Relaxed structures from a DFT study of a vacancy of Hf next to a vacancy of O in HfSiO4 (I41/amd)

They can include metastable forms, forms that only their symmetry keeps from distorting, and reference structures, such as a clean host or a free molecule. Many lattices were held, and may come from another functional. Learned potentials proposed many of the starting structures, and made any amorphous part.

A supercell with the defect (29 Hf, 119 O and 30 Si atoms, charge -3, net moment 1 μB), relaxed in HSE06:
178
Lattice="9.8718 3.2906 8.9562 3.2906 -9.8718 -8.9562 -3.2906 9.8718 -8.9562" pbc="T T T"
O -0.002 0.412 -16.785
Si 0.006 1.605 -15.691
O 1.259 -1.575 -15.204
O 1.219 1.606 -14.602
Hf 3.297 1.647 -14.182
O 3.339 -0.421 -13.751
O 0.083 3.705 -13.146
Si 3.338 -1.638 -12.667
Hf -0.013 1.631 -12.7
O 2.076 -4.938 -12.251
O 2.069 1.645 -12.275
O 4.497 1.671 -12.278
O 2.089 -1.636 -11.619
O 4.528 -1.642 -11.569
Hf -0.01 4.933 -11.297
Si 3.295 -4.94 -11.183
Si 3.285 1.653 -11.198
O 0.003 0.443 -10.784
O 6.557 0.46 -10.8
O -0.029 2.879 -10.781
O 6.585 2.875 -10.768
O 3.293 -6.149 -10.1
O 3.283 -3.725 -10.107
O 3.282 0.445 -10.112
O 3.28 2.87 -10.12
Hf 3.288 -8.239 -9.692
Hf 3.304 -1.643 -9.711
Si 6.576 1.649 -9.699
Si -0.001 1.659 -9.703
Hf 3.272 4.939 -9.705
O 1.212 -1.645 -9.299
O 1.12 4.936 -9.319
O 5.344 4.939 -9.284
O 5.26 -1.641 -9.185
O 5.363 -4.932 -8.641
O 5.351 1.648 -8.627
O 1.223 1.664 -8.634
O 7.77 1.664 -8.602
O -1.187 8.246 -8.6
Hf 3.296 -4.941 -8.214
Si 6.564 -1.642 -8.214
Hf 3.286 1.641 -8.207
Si -0.052 4.936 -8.19
Si 6.566 4.937 -8.209
O 3.298 -7.023 -7.785
O 3.254 -2.869 -7.783
O 3.245 -0.42 -7.784
O 3.263 3.729 -7.811
O 3.257 6.146 -7.807
O 6.579 -2.853 -7.105
O 6.578 -0.432 -7.106
O -0.006 3.716 -7.113
O 6.565 3.727 -7.127
O 0.003 6.154 -7.106
O 6.574 6.153 -7.133
Hf 6.612 -4.927 -6.728
Si 3.285 -1.645 -6.72
Hf -0.018 1.63 -6.708
Hf 6.602 1.642 -6.711
Si 3.271 4.936 -6.719
Hf -0.008 8.237 -6.706
O 2.102 -4.947 -6.315
O 4.528 -4.936 -6.34
O 4.502 1.649 -6.309
O 2.076 1.656 -6.304
O 8.637 1.691 -6.261
O 2.082 8.232 -6.327
O 4.504 8.221 -6.297
O 4.498 4.939 -5.657
O 2.08 -1.652 -5.628
O 4.502 -1.629 -5.644
O 8.665 -1.643 -5.598
O 2.063 4.913 -5.639
O 8.666 4.916 -5.647
Si 3.327 -4.943 -5.256
Hf 6.601 -1.643 -5.235
Si 3.291 1.651 -5.226
Si 9.881 1.652 -5.23
Hf -0.019 4.937 -5.199
Hf 6.581 4.951 -5.218
Si 3.281 8.231 -5.214
O 6.565 -6.153 -4.809
O 6.584 -3.721 -4.804
O 0.029 0.428 -4.798
O 6.577 0.427 -4.811
O 0.007 2.86 -4.811
O 6.565 2.857 -4.802
O 0.03 7.018 -4.794
O 6.641 7.014 -4.827
O 3.371 -3.718 -4.188
O 3.229 6.983 -4.191
O 3.234 9.48 -4.192
O 9.866 -3.732 -4.141
O 3.283 0.432 -4.149
O 9.884 0.44 -4.136
O 3.303 2.861 -4.144
O 9.869 2.857 -4.123
Si 6.592 -4.938 -3.735
Hf 3.28 -1.644 -3.743
Hf 9.869 -1.646 -3.746
Si 0.009 1.65 -3.728
Si 6.582 1.638 -3.729
Hf 3.296 4.958 -3.736
Si 6.625 8.223 -3.683
O 1.215 -1.64 -3.337
O 5.358 -1.648 -3.313
O 7.79 -1.644 -3.306
O 1.21 4.919 -3.312
O 5.374 4.939 -3.348
O 7.796 4.919 -3.346
O 5.256 8.226 -2.895
O 7.944 8.223 -2.772
O 5.359 1.598 -2.662
O 7.806 1.608 -2.661
O 1.228 1.683 -2.658
O 5.383 -4.936 -2.649
O 7.797 -4.938 -2.645
Hf 9.878 -4.935 -2.248
Si 6.572 -1.647 -2.235
Hf 3.294 1.644 -2.24
Hf 9.881 1.644 -2.245
Si 6.585 4.916 -2.237
Hf 3.434 8.231 -2.167
O 3.275 6.126 -1.85
O 3.262 -2.884 -1.825
O 9.861 -2.86 -1.822
O 3.285 -0.448 -1.836
O 9.875 -0.431 -1.82
O 3.307 3.709 -1.825
O 6.573 3.615 -1.26
O 6.572 -2.868 -1.161
O 6.58 -0.442 -1.146
O 6.609 6.039 -1.119
O 6.601 10.409 -1.113
Si 3.295 4.934 -0.754
Si 3.287 -1.661 -0.75
Si 9.868 -1.647 -0.74
Hf 6.586 1.653 -0.74
O 4.398 8.227 -0.372
O 11.069 -4.922 -0.335
O 2.083 1.642 -0.336
O 4.501 1.63 -0.337
O 8.666 1.64 -0.335
O 4.515 -1.657 0.316
O 11.084 -1.653 0.338
O 8.651 -1.649 0.337
O 4.487 4.918 0.346
O 8.685 4.91 0.355
Si 3.293 1.645 0.746
Si 9.878 1.641 0.746
Hf 6.586 5.058 0.677
Hf 6.581 11.393 0.68
Hf 6.578 -1.632 0.759
O 6.584 2.877 1.124
O 6.581 0.441 1.173
O 6.634 6.891 1.392
O 6.639 9.56 1.393
O 3.314 0.437 1.833
O 9.872 0.423 1.821
O 9.897 2.849 1.831
O 3.275 2.857 1.825
Si 6.582 1.687 2.225
Si 6.598 8.225 2.239
Hf 9.879 -1.648 2.277
O 5.346 4.884 2.691
O 7.833 4.865 2.703
O 5.366 1.691 3.308
O 7.798 1.667 3.307
O 7.802 8.225 3.382
Hf 9.871 1.624 3.746
Si 6.586 4.922 3.727
O 9.93 -0.44 4.128
O 6.581 3.722 4.836
Hf 6.588 1.634 5.223
O 8.665 1.644 5.615
O 8.656 4.973 6.295
Si 9.875 1.66 6.726
O 9.866 2.961 7.702
